Relaxed surfaces of CaBe2Ge2 (P4/nmm)

Miller indices refer to the conventional cell with roughly a = 4.0 Å, c = 9.9 Å. A slab's termination, or an adsorbate's site, needn't be the most stable one. Unless it was free, the lattice is the bulk crystal's, which may come from another functional.

A (112) slab (20 Be, 10 Ca and 20 Ge atoms), relaxed in r2SCAN:
50
Lattice="5.6777 0 0 0 11.3552 0 0 0 26.0077" pbc="T T F"
Ge 0 10.126 7.519
Be 0 4.392 7.808
Ca 2.839 11.112 7.871
Ge 1.546 2.708 7.979
Ge 4.132 2.708 7.979
Ca 2.839 5.603 8.164
Be 0 0.896 8.353
Be 1.163 8.451 8.387
Be 4.515 8.451 8.387
Ge 0 6.501 8.505
Ge 2.839 8.854 9.937
Be 2.839 3.231 10.025
Ge 1.364 1.424 10.456
Ge 4.314 1.424 10.456
Be 1.366 7.057 10.524
Be 4.312 7.057 10.524
Ca 0 9.987 10.617
Ca 0 4.265 10.671
Be 2.839 10.95 10.983
Ge 2.839 5.252 11.106
Ge 0 7.499 12.415
Be 0 1.831 12.462
Ge 1.488 0 13.004
Ge 4.189 0 13.004
Ca 2.839 2.881 13.048
Be 1.455 5.677 13.004
Be 4.223 5.677 13.004
Ca 2.839 8.473 12.959
Be 0 9.523 13.545
Ge 0 3.856 13.593
Ge 2.839 6.103 14.901
Be 2.839 0.405 15.025
Ca 0 7.09 15.336
Ca 0 1.368 15.391
Be 1.366 4.298 15.484
Be 4.312 4.298 15.484
Ge 1.364 9.931 15.552
Ge 4.314 9.931 15.552
Be 2.839 8.123 15.983
Ge 2.839 2.501 16.07
Ge 0 4.853 17.502
Be 1.163 2.904 17.62
Be 4.515 2.904 17.62
Be 0 10.458 17.655
Ca 2.839 5.752 17.844
Ge 1.546 8.647 18.029
Ge 4.132 8.647 18.029
Ca 2.839 0.242 18.136
Be 0 6.963 18.2
Ge 0 1.229 18.489

A (101) slab (12 Be, 6 Ca and 12 Ge atoms), relaxed in r2SCAN:
30
Lattice="4.0148 0 0 0 10.6218 0 0 0 26.1995" pbc="T T F"
Ca 1.004 1.883 7.726
Ge 3.011 4.164 8.346
Be 1.004 9.475 8.818
Ge 3.011 0.007 8.867
Be 1.004 5.335 8.921
Ge 1.004 7.449 9.732
Be 3.011 2.137 9.814
Ge 1.004 3.428 10.306
Be 3.011 8.698 10.284
Ca 3.011 5.76 11.219
Ca 1.004 0.336 11.303
Be 1.004 7.938 12.121
Ge 3.011 2.642 12.188
Be 1.004 3.909 12.645
Ge 3.011 9.152 12.66
Ge 1.004 6.022 13.54
Be 3.011 0.643 13.554
Ge 1.004 1.909 14.011
Be 3.011 7.235 14.078
Ca 3.011 4.216 14.897
Ca 1.004 9.414 14.98
Ge 3.011 1.124 15.894
Be 1.004 6.476 15.915
Be 1.004 2.415 16.385
Ge 3.011 7.724 16.467
Ge 1.004 4.545 17.332
Be 3.011 9.839 17.278
Be 3.011 5.699 17.382
Ge 1.004 0.388 17.853
Ca 3.011 2.669 18.473

A (100) slab (12 Be, 6 Ca and 12 Ge atoms), relaxed in r2SCAN:
30
Lattice="4.0148 0 0 0 9.8338 0 0 0 25.0569" pbc="T T F"
Ge 3.011 4.922 7.372
Ge 1.004 1.208 7.477
Be 1.004 3.504 7.464
Ca 1.004 7.454 7.538
Be 3.011 0.157 7.832
Ge 1.004 4.878 9.404
Ca 3.011 2.467 9.52
Be 3.011 6.214 9.483
Ge 3.011 8.485 9.518
Be 1.004 0.039 9.56
Be 1.004 3.589 11.498
Ge 3.011 4.918 11.545
Ca 1.004 7.401 11.526
Be 3.011 9.828 11.524
Ge 1.004 1.3 11.55
Be 1.004 0.006 13.532
Ca 3.011 2.433 13.531
Ge 1.004 4.916 13.512
Ge 3.011 8.534 13.507
Be 3.011 6.245 13.559
Ge 1.004 1.349 15.539
Ca 1.004 7.367 15.537
Be 3.011 9.795 15.497
Be 1.004 3.619 15.574
Ge 3.011 4.955 15.653
Be 1.004 9.677 17.225
Ca 3.011 2.38 17.519
Be 3.011 6.329 17.593
Ge 3.011 8.626 17.58
Ge 1.004 4.912 17.685

A (201) slab (24 Be, 12 Ca and 24 Ge atoms), relaxed in r2SCAN:
60
Lattice="4.0148 0 0 0 20.0733 0 0 0 27.8195" pbc="T T F"
Ca 1.004 2.272 7.732
Ge 3.011 4.648 7.936
Be 1.004 5.968 8.281
Ge 1.004 8.225 8.722
Ge 3.011 0.643 9.202
Be 3.011 9.187 9.266
Be 1.004 19.575 9.359
Ca 1.004 11.733 9.485
Be 3.011 2.912 9.75
Ge 3.011 14.223 9.804
Ge 1.004 4.271 9.972
Be 1.004 15.521 10.174
Ca 3.011 6.61 10.5
Ge 1.004 17.741 10.618
Be 3.011 19.064 10.942
Be 1.004 8.963 10.993
Ge 3.011 10.323 11.218
Ca 1.004 1.399 11.55
Be 3.011 12.55 11.624
Ge 1.004 13.871 11.835
Ge 3.011 3.798 12.021
Be 1.004 5.109 12.232
Ca 3.011 16.327 12.366
Ge 1.004 7.345 12.706
Be 3.011 8.629 12.928
Be 1.004 18.64 12.889
Ge 3.011 19.93 13.207
Ca 1.004 11.004 13.389
Be 3.011 2.087 13.728
Ge 1.004 3.41 13.95
Ge 3.011 13.451 13.87
Be 1.004 14.774 14.091
Ca 3.011 5.857 14.43
Ge 1.004 17.004 14.613
Be 1.004 8.232 14.891
Be 3.011 18.294 14.93
Ge 3.011 9.516 15.114
Ca 1.004 0.535 15.454
Be 3.011 11.753 15.588
Ge 1.004 13.064 15.799
Ge 3.011 2.99 15.984
Be 1.004 4.311 16.195
Ca 3.011 15.462 16.269
Ge 1.004 6.538 16.602
Be 3.011 7.898 16.827
Be 1.004 17.871 16.877
Ge 3.011 19.194 17.201
Ca 1.004 10.252 17.32
Be 3.011 1.34 17.646
Ge 3.011 12.591 17.847
Ge 1.004 2.638 18.015
Be 1.004 13.949 18.069
Ca 3.011 5.128 18.334
Be 3.011 17.359 18.46
Be 1.004 7.674 18.554
Ge 1.004 16.218 18.617
Ge 3.011 8.637 19.098
Be 3.011 10.893 19.538
Ge 1.004 12.213 19.884
Ca 3.011 14.589 20.088
